Relaxed crystal structures

LiBe4AlN4 (P2/m), relaxed in r2SCAN:
{"group": "P2/m", "cell": {"a": 4.967, "b": 2.883, "c": 4.858, "beta": 91.13}, "sites": [["Al", "1a", 0, 0, 0], ["Li", "1e", 0.5, 0.5, 0], ["N", "2m", 0.3195, 0, 0.2828], ["N", "2n", 0.8413, 0.5, 0.2513], ["Be", "2m", 0.3449, 0, 0.6497], ["Be", "2n", 0.8278, 0.5, 0.6255]]}

LiBe4AlN4 (C2/c), relaxed in r2SCAN:
{"group": "C2/c", "cell": {"a": 9.702, "b": 5.739, "c": 4.982, "beta": 89.75}, "sites": [["Al", "4e", 0, 0.1351, 0.25], ["Li", "4e", 0, 0.6189, 0.25], ["N", "8f", 0.1298, 0.1167, 0.5716], ["N", "8f", 0.1362, 0.6329, 0.5976], ["Be", "8f", 0.3225, 0.1156, 0.5694], ["Be", "8f", 0.3167, 0.6344, 0.596]]}

LiBeBN2 (P2/m), relaxed in r2SCAN:
{"group": "P2/m", "cell": {"a": 4.66, "b": 2.652, "c": 5.825, "beta": 90.86}, "sites": [["Li", "1a", 0, 0, 0], ["Li", "1e", 0.5, 0.5, 0], ["N", "2m", 0.3422, 0, 0.2507], ["N", "2n", 0.8094, 0.5, 0.2951], ["B", "2m", 0.355, 0, 0.7061], ["Be", "2n", 0.8271, 0.5, 0.6666]]}

LiBeAlN2 (P21/c), relaxed in r2SCAN:
{"group": "P2_1/c", "cell": {"a": 6.017, "b": 5.814, "c": 5.197, "beta": 87.17}, "sites": [["Be", "4e", 0.1955, 0.125, 0.0624], ["Li", "4e", 0.5153, 0.1235, 0.7827], ["Al", "4e", 0.1506, 0.63, 0.0915], ["N", "4e", 0.1746, 0.1373, 0.3848], ["N", "4e", 0.2715, 0.6176, 0.4123]]}

Mg2BeN2 (P21/c), relaxed in r2SCAN:
{"group": "P2_1/c", "cell": {"a": 6.76, "b": 5.658, "c": 5.574, "beta": 81.5}, "sites": [["Be", "4e", 0.2041, 0.136, 0.0166], ["Mg", "4e", 0.5705, 0.0853, 0.7739], ["Mg", "4e", 0.1385, 0.6078, 0.1181], ["N", "4e", 0.1736, 0.1478, 0.3255], ["N", "4e", 0.314, 0.6141, 0.3982]]}

LiBe4AlN4 (P2/c), relaxed in r2SCAN:
{"group": "P2/c", "cell": {"a": 4.854, "b": 5.74, "c": 4.98, "beta": 89.54}, "sites": [["Al", "2e", 0, 0.1352, 0.25], ["Li", "2e", 0, 0.6205, 0.25], ["N", "4g", 0.2593, 0.1161, 0.5799], ["N", "4g", 0.2727, 0.6328, 0.5888], ["Be", "4g", 0.6348, 0.1292, 0.5839], ["Be", "4g", 0.6419, 0.6189, 0.5816]]}
